Relaxed point defects in Zn2GaPN4 (I-4)

Each is one defect in a periodic cell, named by the atoms that it adds and removes. Nearby atoms may have rearranged, and its site needn't be the most stable one. Unless it was free, the lattice is the bulk crystal's, which may come from another functional.

Fe in place of one Ga atom (FeGa9N40P10Zn20, charge -3, atomic moments summing to 3.6 μB), loosely relaxed in r2SCAN:
80
Lattice="-4.4714 0 8.479 -8.9427 4.4714 0 -6.707 -6.707 -4.2395" pbc="T T T"
N -8.046 -5.731 -3.105
N -9.847 -3.224 -3.084
N -12.458 -1.249 -3.124
Zn -11.175 -4.472 -2.12
Zn -6.714 -4.516 -2.113
P -13.396 -2.212 -2.148
P -8.938 -2.244 -2.12
Zn -11.179 -0.003 -2.129
N -9.936 -5.801 -1.179
N -7.958 -3.159 -1.158
N -12.417 -3.144 -1.175
N -14.355 -1.286 -1.243
N -9.922 -1.325 -1.161
N -5.473 -1.334 -1.167
N -12.433 1.319 -1.164
Zn -8.917 -4.516 0.005
Zn -13.439 -4.433 0.003
Fe -15.638 -2.251 0.003
Ga -11.178 -2.238 -0.004
Ga -6.712 -2.245 0.003
Zn -13.454 -0.029 -0.011
Zn -8.941 0.003 0.001
Zn -4.497 -0.016 -0.001
Ga -11.181 2.229 -0.007
Ga -6.699 2.233 0
N -3.185 -1 1.122
N -7.597 3.489 1.137
N -14.692 -3.532 1.24
N -10.263 -3.488 1.153
N -5.797 -3.476 1.169
N -12.093 -0.983 1.153
N -7.62 -0.985 1.163
N -16.589 -0.943 1.232
N -10.264 0.982 1.151
N -5.8 0.981 1.164
P -11.175 -4.472 2.119
Zn -17.837 -2.245 2.102
Zn -13.447 -2.224 2.098
Zn -8.948 -2.24 2.124
Zn -4.472 -2.24 2.114
P -15.667 0.018 2.141
P -11.18 0.004 2.112
P -6.709 0.002 2.127
P -2.25 -0.026 2.09
Zn -8.932 2.278 2.136
N -10.232 3.526 3.001
N -10.191 -5.385 3.079
N -16.624 -3.579 3.095
N -12.159 -3.556 3.076
N -7.689 -3.514 3.115
N -14.655 -0.885 3.095
N -10.195 -0.91 3.078
N -5.719 -0.909 3.087
N -12.156 0.917 3.081
N -7.694 0.916 3.082
Ga -13.411 -4.475 4.229
Ga -8.939 -4.468 4.236
Zn -20.111 -2.234 4.24
Zn -15.627 -2.239 4.214
Zn -11.182 -2.237 4.233
Ga -13.404 0.008 4.241
Ga -8.945 0.004 4.239
Ga -4.46 0.004 4.24
Zn -11.135 2.27 4.23
Zn -6.702 -2.216 4.257
N -9.857 -3.214 5.388
N -12.499 -1.252 5.401
N -8.032 -1.24 5.409
N -9.849 1.244 5.406
N -14.318 1.255 5.401
N -5.38 1.252 5.393
N -12.491 3.22 5.398
Zn -11.174 0.001 6.349
P -8.948 -2.239 6.355
Zn -6.7 0.003 6.366
P -13.402 2.237 6.358
P -8.916 2.218 6.38
N -12.421 1.319 7.319
N -14.392 3.145 7.318
N -7.958 1.279 7.356

Fe in place of one Ga atom (FeGa9N40P10Zn20, charge -2, atomic moments summing to 3 μB), loosely relaxed in r2SCAN:
80
Lattice="-4.4714 0 8.479 -8.9427 4.4714 0 -6.707 -6.707 -4.2395" pbc="T T T"
N -8.046 -5.731 -3.105
N -9.848 -3.224 -3.085
N -12.457 -1.247 -3.125
Zn -11.175 -4.471 -2.119
Zn -6.715 -4.514 -2.113
P -13.396 -2.211 -2.149
P -8.938 -2.243 -2.121
Zn -11.179 -0.002 -2.129
N -9.937 -5.801 -1.178
N -7.958 -3.158 -1.157
N -12.416 -3.143 -1.174
N -14.357 -1.285 -1.244
N -9.923 -1.324 -1.161
N -5.473 -1.333 -1.166
N -12.431 1.319 -1.164
Zn -8.917 -4.516 0.006
Zn -13.438 -4.433 0.003
Fe -15.633 -2.258 0.003
Ga -11.178 -2.239 -0.004
Ga -6.712 -2.244 0.002
Zn -13.454 -0.028 -0.012
Zn -8.941 0.003 0.001
Zn -4.497 -0.017 0
Ga -11.182 2.23 -0.007
Ga -6.7 2.232 0.001
N -3.186 -1.001 1.123
N -10.264 0.982 1.15
N -7.597 3.488 1.138
N -14.69 -3.532 1.242
N -10.263 -3.487 1.153
N -5.796 -3.475 1.168
N -12.094 -0.984 1.151
N -7.62 -0.986 1.162
N -16.59 -0.946 1.23
N -5.799 0.982 1.164
P -11.175 -4.472 2.119
Zn -17.838 -2.244 2.103
Zn -13.446 -2.223 2.099
Zn -8.948 -2.24 2.125
Zn -4.472 -2.24 2.114
P -15.668 0.018 2.138
P -11.18 0.003 2.112
P -6.709 0.002 2.127
P -2.25 -0.026 2.091
Zn -8.932 2.277 2.136
N -10.231 3.525 3.001
N -10.191 -5.385 3.08
N -16.625 -3.581 3.096
N -12.16 -3.556 3.078
N -7.691 -3.513 3.114
N -14.655 -0.885 3.093
N -10.194 -0.911 3.078
N -5.718 -0.91 3.088
N -12.157 0.916 3.082
N -7.695 0.916 3.084
Ga -13.412 -4.475 4.229
Ga -8.939 -4.467 4.236
Zn -20.111 -2.234 4.24
Zn -15.628 -2.238 4.212
Zn -11.181 -2.237 4.233
Ga -13.405 0.008 4.241
Ga -8.946 0.004 4.239
Ga -4.461 0.005 4.24
Zn -11.134 2.269 4.229
Zn -6.702 -2.217 4.256
N -9.856 -3.213 5.388
N -12.498 -1.25 5.4
N -8.03 -1.237 5.408
N -9.849 1.242 5.407
N -14.317 1.255 5.401
N -5.381 1.25 5.394
N -12.491 3.221 5.397
Zn -11.174 0.001 6.35
P -8.946 -2.238 6.354
Zn -6.699 0.004 6.369
P -13.402 2.238 6.359
P -8.916 2.217 6.38
N -12.42 1.317 7.319
N -14.392 3.145 7.319
N -7.957 1.278 7.357

Fe in place of one Ga atom (FeGa9N40P10Zn20, atomic moments summing to 4.6 μB), loosely relaxed in r2SCAN:
80
Lattice="-4.4714 0 8.479 -8.9427 4.4714 0 -6.707 -6.707 -4.2395" pbc="T T T"
N -8.031 -5.722 -3.091
N -9.851 -3.225 -3.085
N -12.485 -1.246 -3.097
Zn -11.174 -4.473 -2.124
Zn -6.712 -4.481 -2.12
P -13.397 -2.235 -2.137
P -8.94 -2.237 -2.123
Zn -11.176 0 -2.122
N -9.933 -5.796 -1.167
N -7.955 -3.152 -1.157
N -12.418 -3.148 -1.166
N -14.381 -1.319 -1.183
N -9.927 -1.322 -1.161
N -5.463 -1.327 -1.162
N -12.427 1.318 -1.16
Zn -13.41 -4.463 -0.007
Zn -8.939 -4.483 -0.004
Fe -15.644 -2.235 -0.003
Ga -11.173 -2.236 -0.003
Ga -6.711 -2.234 0
Zn -13.422 0 -0.002
Zn -8.941 0.002 0
Zn -4.481 -0.008 -0.001
Ga -11.177 2.233 -0.005
Ga -6.702 2.231 -0.001
N -3.158 -0.993 1.146
N -14.729 -3.502 1.176
N -10.261 -3.487 1.153
N -5.793 -3.478 1.16
N -16.56 -0.969 1.177
N -12.088 -0.983 1.153
N -7.621 -0.985 1.16
N -10.26 0.991 1.16
N -5.793 0.985 1.159
N -7.611 3.484 1.151
P -11.176 -4.474 2.114
Zn -17.87 -2.244 2.112
Zn -13.418 -2.229 2.109
Zn -8.945 -2.236 2.119
Zn -4.47 -2.235 2.12
P -15.646 0.015 2.131
P -11.175 0.002 2.118
P -6.707 0.001 2.121
P -2.245 -0.002 2.103
Zn -8.934 2.248 2.125
N -10.187 -5.388 3.076
N -16.631 -3.564 3.085
N -12.165 -3.557 3.072
N -7.693 -3.544 3.091
N -14.655 -0.905 3.084
N -10.19 -0.915 3.08
N -5.718 -0.913 3.082
N -12.162 0.916 3.081
N -7.694 0.915 3.083
N -10.206 3.556 3.061
Ga -13.41 -4.471 4.233
Ga -8.942 -4.47 4.235
Zn -15.637 -2.237 4.232
Zn -11.179 -2.237 4.234
Zn -6.702 -2.23 4.245
Ga -13.408 0.002 4.242
Ga -8.942 -0.002 4.237
Ga -4.468 -0.002 4.238
Zn -11.165 2.237 4.241
N -9.858 -3.226 5.396
N -12.497 -1.251 5.396
N -8.031 -1.25 5.398
N -14.322 1.25 5.398
N -9.851 1.243 5.4
N -5.384 1.247 5.392
N -12.495 3.222 5.395
P -8.945 -2.238 6.357
Zn -11.179 -0.003 6.355
Zn -6.704 -0.004 6.358
P -13.408 2.235 6.359
P -8.937 2.222 6.371
N -12.422 1.319 7.321
N -7.952 1.306 7.331
N -14.398 3.148 7.318
Zn -13.409 4.469 8.475

Fe in place of one Ga atom (FeGa9N40P10Zn20, charge +2, atomic moments summing to 2.9 μB), loosely relaxed in r2SCAN:
80
Lattice="-4.4714 0 8.479 -8.9427 4.4714 0 -6.707 -6.707 -4.2395" pbc="T T T"
N -8.016 -5.695 -3.104
N -9.861 -3.224 -3.077
N -12.534 -1.243 -3.06
Zn -11.178 -4.47 -2.128
Zn -6.738 -4.438 -2.136
P -13.415 -2.281 -2.147
P -8.942 -2.233 -2.117
Zn -11.174 0.001 -2.114
N -9.918 -5.794 -1.159
N -12.439 -3.147 -1.152
N -9.931 -1.319 -1.163
N -5.45 -1.322 -1.155
N -12.434 1.305 -1.15
N -7.959 -3.15 -1.144
N -14.462 -1.377 -1.148
Zn -13.413 -4.465 -0.012
Zn -8.942 -4.48 -0.011
Fe -15.646 -2.239 0.001
Ga -11.166 -2.231 -0.006
Ga -6.709 -2.229 0.004
Zn -13.416 0.002 0.01
Zn -8.939 -0.002 -0.005
Zn -4.468 -0.005 -0.002
Ga -11.167 2.227 -0.011
Ga -6.716 2.214 -0.003
N -10.252 -3.495 1.143
N -12.079 -0.974 1.148
N -7.636 3.465 1.148
N -5.788 -3.497 1.156
N -14.783 -3.417 1.162
N -16.501 -1.051 1.151
N -7.618 -0.984 1.16
N -3.117 -0.987 1.167
N -10.249 1.002 1.166
N -5.781 0.986 1.16
P -11.178 -4.475 2.099
Zn -17.916 -2.269 2.134
Zn -13.373 -2.198 2.136
Zn -8.943 -2.23 2.105
Zn -4.458 -2.231 2.129
P -11.162 0.007 2.12
P -6.7 -0.005 2.12
P -2.236 0.05 2.082
Zn -8.912 2.202 2.108
P -15.599 0.003 2.151
N -10.189 -5.394 3.062
N -12.162 -3.55 3.057
N -7.704 -3.593 3.057
N -16.65 -3.544 3.097
N -14.636 -0.919 3.104
N -10.185 -0.915 3.08
N -5.715 -0.928 3.073
N -12.149 0.929 3.082
N -7.683 0.91 3.092
N -10.136 3.628 3.087
Ga -8.959 -4.475 4.236
Ga -13.411 -4.443 4.223
Zn -11.172 -2.231 4.234
Zn -6.707 -2.241 4.236
Ga -8.936 -0.01 4.24
Ga -4.48 -0.007 4.231
Zn -11.166 2.237 4.248
Zn -15.648 -2.227 4.26
Ga -13.383 0.008 4.261
N -9.865 -3.237 5.404
N -12.488 -1.259 5.402
N -8.031 -1.266 5.393
N -14.33 1.244 5.391
N -9.848 1.264 5.392
N -5.397 1.254 5.381
N -12.501 3.22 5.382
Zn -6.709 -0.01 6.344
P -8.943 -2.245 6.36
Zn -11.18 -0.01 6.363
P -13.416 2.229 6.351
P -8.981 2.235 6.389
N -12.424 1.315 7.309
N -7.947 1.342 7.299
N -14.405 3.147 7.306
Zn -4.479 -0.01 8.457

Mn in place of one Ga atom (Ga9MnN40P10Zn20, charge +4, atomic moments summing to 1.9 μB), loosely relaxed in r2SCAN:
80
Lattice="-4.4714 0 8.479 -8.9427 4.4714 0 -6.707 -6.707 -4.2395" pbc="T T T"
N -8.006 -5.687 -3.081
N -9.866 -3.222 -3.076
N -12.541 -1.246 -3.037
Zn -11.178 -4.469 -2.134
Zn -6.742 -4.42 -2.131
P -13.402 -2.301 -2.133
P -8.94 -2.231 -2.126
Zn -11.182 0.001 -2.105
N -9.926 -1.312 -1.171
N -5.442 -1.316 -1.152
N -12.426 1.313 -1.155
N -9.926 -5.786 -1.146
N -12.43 -3.155 -1.14
N -7.964 -3.136 -1.135
N -14.471 -1.421 -1.077
Zn -8.965 -4.459 -0.026
Mn -15.647 -2.235 -0.001
Ga -11.159 -2.227 -0.003
Ga -6.703 -2.213 0.003
Zn -13.391 0.035 0.023
Zn -8.938 0.002 0.003
Zn -4.458 0.001 0.002
Ga -11.162 2.239 -0.006
Ga -6.724 2.212 0
N -5.777 -3.486 1.148
N -14.835 -3.405 1.084
N -16.459 -1.061 1.08
N -12.074 -0.971 1.138
N -10.25 -3.494 1.15
N -7.623 -0.98 1.166
N -3.102 -0.981 1.188
N -10.244 1.013 1.171
N -5.782 0.989 1.159
N -7.647 3.47 1.167
P -11.178 -4.475 2.106
Zn -17.938 -2.272 2.127
Zn -13.355 -2.193 2.133
Zn -8.937 -2.236 2.106
Zn -4.45 -2.218 2.133
P -15.58 0.011 2.134
P -11.159 0.007 2.111
P -6.699 -0.004 2.126
P -2.244 0.071 2.098
Zn -8.906 2.188 2.11
N -7.699 -3.611 3.039
N -10.183 -5.4 3.059
N -16.661 -3.532 3.076
N -12.166 -3.548 3.054
N -14.641 -0.936 3.08
N -10.183 -0.922 3.071
N -5.714 -0.933 3.073
N -12.154 0.918 3.075
N -7.681 0.912 3.098
N -10.123 3.665 3.16
Ga -8.956 -4.483 4.236
Ga -13.411 -4.435 4.22
Zn -6.712 -2.252 4.226
Zn -11.166 -2.237 4.231
Ga -8.932 -0.017 4.236
Ga -4.492 -0.006 4.234
Zn -6.678 2.222 4.221
Zn -15.654 -2.229 4.262
Ga -13.382 -0.009 4.252
Zn -11.189 2.201 4.26
N -9.865 -3.245 5.412
N -12.481 -1.263 5.395
N -8.031 -1.274 5.384
N -14.333 1.232 5.393
N -9.86 1.25 5.383
N -5.397 1.252 5.393
N -12.511 3.204 5.372
Zn -6.719 -0.01 6.341
P -8.942 -2.242 6.359
Zn -11.185 -0.023 6.37
P -13.421 2.228 6.356
P -9.008 2.222 6.376
N -12.428 1.313 7.307
N -7.952 1.363 7.282
N -14.406 3.155 7.303
Zn -4.482 -0.005 8.458

Mn in place of one Ga atom (Ga9MnN40P10Zn20, charge +2, atomic moments summing to 1.9 μB), loosely relaxed in r2SCAN:
80
Lattice="-4.4714 0 8.479 -8.9427 4.4714 0 -6.707 -6.707 -4.2395" pbc="T T T"
N -8.013 -5.694 -3.087
N -9.861 -3.222 -3.078
N -12.539 -1.245 -3.049
Zn -11.177 -4.47 -2.132
Zn -6.734 -4.435 -2.123
P -13.405 -2.289 -2.132
P -8.941 -2.23 -2.119
Zn -11.174 0.002 -2.111
N -9.927 -5.787 -1.152
N -9.93 -1.317 -1.163
N -5.445 -1.317 -1.155
N -12.428 -3.154 -1.145
N -7.957 -3.144 -1.145
N -14.451 -1.393 -1.091
N -12.427 1.312 -1.149
Zn -8.953 -4.463 -0.016
Mn -15.649 -2.236 -0.004
Ga -11.16 -2.229 -0.003
Ga -6.706 -2.22 0.001
Zn -13.399 0.021 0.018
Zn -8.94 0.002 -0.004
Zn -4.457 -0.001 -0.002
Ga -11.163 2.231 -0.006
Ga -6.717 2.218 -0.004
N -10.253 -3.492 1.148
N -14.806 -3.426 1.097
N -16.486 -1.041 1.093
N -12.074 -0.975 1.146
N -5.782 -3.485 1.152
N -7.618 -0.983 1.158
N -3.108 -0.986 1.18
N -10.248 1.006 1.174
N -5.781 0.989 1.156
N -7.637 3.468 1.162
P -11.177 -4.474 2.101
Zn -17.922 -2.265 2.12
Zn -13.373 -2.202 2.125
Zn -8.94 -2.232 2.105
Zn -4.455 -2.227 2.131
P -15.593 0.008 2.133
P -11.162 0.004 2.123
P -6.699 -0.005 2.117
P -2.242 0.058 2.101
Zn -8.912 2.2 2.115
N -7.703 -3.604 3.047
N -10.187 -5.394 3.064
N -12.167 -3.55 3.055
N -16.654 -3.538 3.082
N -14.642 -0.928 3.086
N -10.184 -0.919 3.081
N -5.716 -0.928 3.072
N -12.156 0.92 3.08
N -7.682 0.908 3.091
N -10.141 3.634 3.142
Ga -8.956 -4.478 4.236
Ga -13.411 -4.443 4.226
Zn -11.172 -2.235 4.234
Zn -6.707 -2.249 4.228
Ga -8.935 -0.015 4.237
Ga -4.486 -0.007 4.233
Zn -6.69 2.225 4.226
Zn -15.653 -2.227 4.259
Ga -13.393 0 4.255
Zn -11.188 2.217 4.256
N -9.862 -3.243 5.41
N -12.49 -1.258 5.397
N -8.03 -1.269 5.388
N -14.333 1.24 5.389
N -5.394 1.25 5.387
N -9.857 1.251 5.388
N -12.507 3.218 5.381
Zn -6.711 -0.011 6.342
P -13.421 2.229 6.35
P -8.939 -2.243 6.362
Zn -11.185 -0.014 6.365
P -8.994 2.228 6.374
N -12.427 1.319 7.31
N -7.948 1.356 7.287
N -14.405 3.15 7.308
Zn -4.478 -0.007 8.462

Mn in place of one Ga atom (Ga9MnN40P10Zn20, atomic moments summing to 3.7 μB), loosely relaxed in r2SCAN:
80
Lattice="-4.4714 0 8.479 -8.9427 4.4714 0 -6.707 -6.707 -4.2395" pbc="T T T"
N -8.041 -5.717 -3.105
N -9.846 -3.222 -3.089
N -12.48 -1.25 -3.102
P -13.385 -2.249 -2.15
Zn -11.173 -4.472 -2.135
Zn -6.715 -4.502 -2.115
P -8.936 -2.239 -2.124
Zn -11.177 -0.004 -2.121
N -9.946 -5.788 -1.178
N -12.405 -3.158 -1.175
N -7.957 -3.161 -1.157
N -14.379 -1.364 -1.196
N -9.922 -1.323 -1.161
N -5.468 -1.33 -1.164
N -12.435 1.309 -1.154
Zn -13.407 -4.454 -0.005
Zn -8.939 -4.497 -0.001
Mn -15.647 -2.243 0.03
Ga -11.169 -2.238 -0.005
Ga -6.716 -2.241 0.001
Zn -13.437 -0.023 -0.007
Zn -8.941 0.004 -0.002
Zn -4.485 -0.004 -0.017
Ga -11.181 2.231 -0.007
Ga -6.7 2.223 -0.009
Zn -8.944 4.463 -0.002
N -12.077 -0.975 1.149
N -3.17 -0.991 1.134
N -7.602 3.475 1.137
N -14.68 -3.467 1.216
N -10.259 -3.489 1.154
N -5.809 -3.5 1.156
N -16.603 -1.003 1.217
N -7.624 -0.988 1.16
N -10.252 1.003 1.164
N -5.793 0.98 1.152
P -11.175 -4.473 2.118
Zn -17.896 -2.259 2.142
Zn -13.387 -2.204 2.132
Zn -8.948 -2.236 2.119
Zn -4.48 -2.241 2.11
P -15.659 -0.004 2.14
P -11.168 0.011 2.118
P -6.707 0.001 2.118
P -2.262 0.011 2.084
Zn -8.932 2.265 2.128
N -10.213 3.601 3.045
N -10.197 -5.389 3.087
N -16.627 -3.564 3.091
N -12.152 -3.55 3.077
N -7.701 -3.548 3.091
N -14.651 -0.901 3.093
N -10.188 -0.907 3.084
N -5.722 -0.916 3.079
N -12.157 0.927 3.081
N -7.69 0.921 3.082
Ga -13.405 -4.462 4.225
Ga -8.946 -4.474 4.238
Zn -15.63 -2.236 4.232
Zn -11.172 -2.233 4.241
Zn -6.706 -2.232 4.243
Ga -13.403 0.009 4.245
Ga -8.936 0.005 4.239
Ga -4.473 0.001 4.233
Zn -11.159 2.262 4.231
N -9.862 -3.235 5.404
N -8.035 -1.254 5.4
N -12.492 -1.247 5.398
N -14.327 1.248 5.397
N -5.383 1.249 5.394
N -9.837 1.27 5.391
N -12.502 3.222 5.393
Zn -11.17 0.005 6.35
P -8.948 -2.245 6.359
Zn -6.701 -0.007 6.355
P -13.412 2.233 6.355
P -8.923 2.241 6.375
N -12.422 1.317 7.312
N -7.944 1.31 7.323
N -14.401 3.143 7.317

Mn in place of one Ga atom (Ga9MnN40P10Zn20, charge -2, atomic moments summing to 3.9 μB), loosely relaxed in r2SCAN:
80
Lattice="-4.4714 0 8.479 -8.9427 4.4714 0 -6.707 -6.707 -4.2395" pbc="T T T"
N -8.044 -5.737 -3.096
N -9.848 -3.225 -3.087
N -12.455 -1.248 -3.128
Zn -11.173 -4.473 -2.123
Zn -6.714 -4.505 -2.121
P -13.387 -2.209 -2.15
P -8.939 -2.242 -2.124
Zn -11.177 -0.001 -2.129
N -9.936 -5.802 -1.177
N -7.957 -3.157 -1.163
N -12.414 -3.142 -1.176
N -14.338 -1.273 -1.241
N -9.923 -1.325 -1.163
N -5.474 -1.333 -1.167
N -12.428 1.322 -1.166
Zn -13.417 -4.452 -0.006
Zn -8.933 -4.496 -0.002
Mn -15.641 -2.243 -0.002
Ga -11.178 -2.236 -0.003
Ga -6.714 -2.243 0.001
Zn -13.434 -0.008 -0.007
Zn -8.942 0.001 0.001
Zn -4.499 -0.017 0
Ga -11.181 2.23 -0.006
Ga -6.697 2.235 0
N -3.186 -0.999 1.122
N -7.597 3.492 1.142
N -14.678 -3.547 1.232
N -10.267 -3.484 1.155
N -5.797 -3.474 1.166
N -12.094 -0.984 1.155
N -7.621 -0.987 1.161
N -16.605 -0.925 1.228
N -10.265 0.982 1.154
N -5.799 0.983 1.163
P -11.174 -4.473 2.12
Zn -17.846 -2.244 2.108
Zn -13.437 -2.228 2.106
Zn -8.948 -2.239 2.124
Zn -4.474 -2.238 2.115
P -15.67 0.026 2.138
P -11.18 0.002 2.115
P -6.709 0.001 2.124
P -2.255 -0.031 2.094
Zn -8.932 2.267 2.128
N -10.249 3.506 3.008
N -10.188 -5.385 3.081
N -16.621 -3.578 3.088
N -12.16 -3.559 3.079
N -7.687 -3.511 3.117
N -14.66 -0.887 3.087
N -10.193 -0.911 3.08
N -5.72 -0.908 3.086
N -12.163 0.913 3.08
N -7.695 0.916 3.08
Ga -13.41 -4.479 4.234
Ga -8.938 -4.464 4.235
Zn -20.112 -2.234 4.24
Zn -15.625 -2.24 4.211
Zn -11.181 -2.236 4.234
Ga -13.41 0.006 4.241
Ga -8.944 0.004 4.239
Ga -4.461 0 4.24
Zn -11.156 2.246 4.24
Zn -6.7 -2.214 4.259
N -9.857 -3.216 5.389
N -12.5 -1.25 5.397
N -8.032 -1.239 5.407
N -9.847 1.242 5.408
N -5.377 1.247 5.396
N -14.317 1.255 5.403
N -12.492 3.221 5.402
P -8.947 -2.237 6.354
Zn -11.177 0 6.351
Zn -6.7 0.001 6.368
P -13.403 2.238 6.363
P -8.911 2.212 6.378
N -12.421 1.319 7.324
N -14.393 3.146 7.322
N -7.957 1.278 7.359

Mn in place of one Ga atom (Ga9MnN40P10Zn20, charge -1, atomic moments summing to 4.5 μB), loosely relaxed in r2SCAN:
80
Lattice="-4.4714 0 8.479 -8.9427 4.4714 0 -6.707 -6.707 -4.2395" pbc="T T T"
N -8.044 -5.736 -3.097
N -9.848 -3.225 -3.089
N -12.453 -1.247 -3.129
P -13.386 -2.209 -2.15
Zn -11.173 -4.474 -2.123
Zn -6.714 -4.504 -2.12
P -8.941 -2.24 -2.125
Zn -11.177 0 -2.129
N -9.936 -5.802 -1.177
N -7.957 -3.155 -1.163
N -12.412 -3.144 -1.178
N -14.337 -1.269 -1.243
N -9.926 -1.323 -1.161
N -5.475 -1.334 -1.166
N -12.426 1.323 -1.167
Zn -13.416 -4.453 -0.006
Zn -8.933 -4.495 -0.002
Mn -15.643 -2.235 -0.003
Ga -11.18 -2.236 -0.004
Ga -6.715 -2.244 0
Zn -13.435 -0.008 -0.008
Zn -8.941 0 0.001
Zn -4.498 -0.019 0
Ga -11.181 2.231 -0.005
Ga -6.696 2.234 0
N -3.187 -1.002 1.124
N -7.596 3.491 1.141
N -14.678 -3.549 1.229
N -10.267 -3.482 1.156
N -5.798 -3.473 1.166
N -12.094 -0.986 1.154
N -7.621 -0.988 1.161
N -16.61 -0.923 1.232
N -10.265 0.982 1.151
N -5.798 0.982 1.162
P -11.175 -4.472 2.12
Zn -17.847 -2.243 2.111
Zn -13.441 -2.228 2.103
Zn -8.949 -2.238 2.125
Zn -4.474 -2.239 2.116
P -15.672 0.027 2.14
P -11.18 0.001 2.114
P -6.709 0.001 2.124
P -2.254 -0.032 2.094
Zn -8.932 2.267 2.128
N -10.248 3.503 3.007
N -10.189 -5.383 3.083
N -16.621 -3.581 3.088
N -12.163 -3.558 3.081
N -7.69 -3.508 3.118
N -14.66 -0.887 3.087
N -10.192 -0.911 3.081
N -5.718 -0.908 3.088
N -12.164 0.912 3.081
N -7.696 0.916 3.08
Ga -13.41 -4.48 4.234
Ga -8.937 -4.465 4.235
Zn -20.111 -2.235 4.241
Zn -15.627 -2.241 4.209
Zn -11.182 -2.236 4.233
Ga -13.412 0.005 4.239
Ga -8.943 0.004 4.239
Ga -4.458 0.001 4.24
Zn -11.154 2.244 4.24
Zn -6.699 -2.214 4.26
N -9.856 -3.215 5.388
N -12.5 -1.248 5.396
N -8.03 -1.237 5.406
N -9.849 1.237 5.409
N -5.376 1.244 5.397
N -14.316 1.255 5.403
N -12.49 3.222 5.402
P -8.946 -2.236 6.354
Zn -11.177 -0.001 6.352
Zn -6.699 0.002 6.37
P -13.402 2.237 6.363
P -8.911 2.21 6.378
N -12.42 1.318 7.325
N -14.394 3.145 7.323
N -7.956 1.276 7.359

Mn in place of one Ga atom (Ga9MnN40P10Zn20, charge +1, atomic moments summing to 2.8 μB), loosely relaxed in r2SCAN:
80
Lattice="-4.4714 0 8.479 -8.9427 4.4714 0 -6.707 -6.707 -4.2395" pbc="T T T"
N -8.026 -5.702 -3.11
N -9.855 -3.224 -3.079
N -12.521 -1.243 -3.071
Zn -11.176 -4.472 -2.123
Zn -6.732 -4.455 -2.137
P -13.418 -2.265 -2.147
P -8.939 -2.237 -2.118
Zn -11.176 -0.001 -2.117
N -9.919 -5.797 -1.165
N -12.436 -3.147 -1.159
N -14.453 -1.363 -1.174
N -9.93 -1.322 -1.163
N -5.457 -1.326 -1.156
N -12.436 1.307 -1.153
N -7.958 -3.155 -1.146
Zn -13.426 -4.453 -0.003
Zn -8.929 -4.495 0
Mn -15.649 -2.241 0
Ga -11.17 -2.235 -0.007
Ga -6.709 -2.235 0.005
Zn -13.429 -0.009 -0.003
Zn -8.938 -0.002 -0.005
Zn -4.471 -0.005 -0.003
Ga -11.173 2.228 -0.011
Ga -6.711 2.216 -0.001
N -10.252 -3.495 1.143
N -12.083 -0.976 1.147
N -7.627 3.469 1.141
N -5.789 -3.494 1.162
N -14.767 -3.428 1.188
N -16.51 -1.039 1.177
N -7.618 -0.986 1.161
N -3.134 -0.99 1.155
N -10.252 0.997 1.159
N -5.785 0.984 1.161
P -11.177 -4.473 2.104
Zn -17.898 -2.262 2.135
Zn -13.388 -2.202 2.132
Zn -8.943 -2.234 2.109
Zn -4.463 -2.233 2.123
P -11.166 0.007 2.116
P -6.701 -0.003 2.122
P -2.235 0.031 2.081
Zn -8.918 2.214 2.106
P -15.613 0.002 2.152
N -10.189 -5.392 3.066
N -16.644 -3.553 3.104
N -7.7 -3.576 3.07
N -12.161 -3.55 3.061
N -14.638 -0.91 3.111
N -10.186 -0.914 3.078
N -5.716 -0.923 3.079
N -12.148 0.928 3.082
N -7.687 0.913 3.09
N -10.145 3.608 3.055
Ga -13.412 -4.45 4.222
Ga -8.954 -4.472 4.235
Zn -11.175 -2.232 4.233
Zn -6.706 -2.239 4.239
Ga -8.94 -0.004 4.241
Ga -4.474 -0.003 4.232
Zn -11.155 2.25 4.235
Zn -15.646 -2.228 4.257
Ga -13.385 0.011 4.258
N -9.864 -3.232 5.4
N -12.489 -1.256 5.404
N -8.033 -1.26 5.396
N -14.327 1.247 5.394
N -9.849 1.262 5.396
N -5.395 1.256 5.382
N -12.496 3.221 5.386
Zn -6.708 -0.007 6.347
P -8.946 -2.243 6.36
Zn -11.175 -0.005 6.36
P -13.412 2.233 6.353
P -8.965 2.237 6.387
N -12.424 1.317 7.313
N -7.949 1.33 7.31
N -14.404 3.147 7.308
Zn -4.476 -0.007 8.461
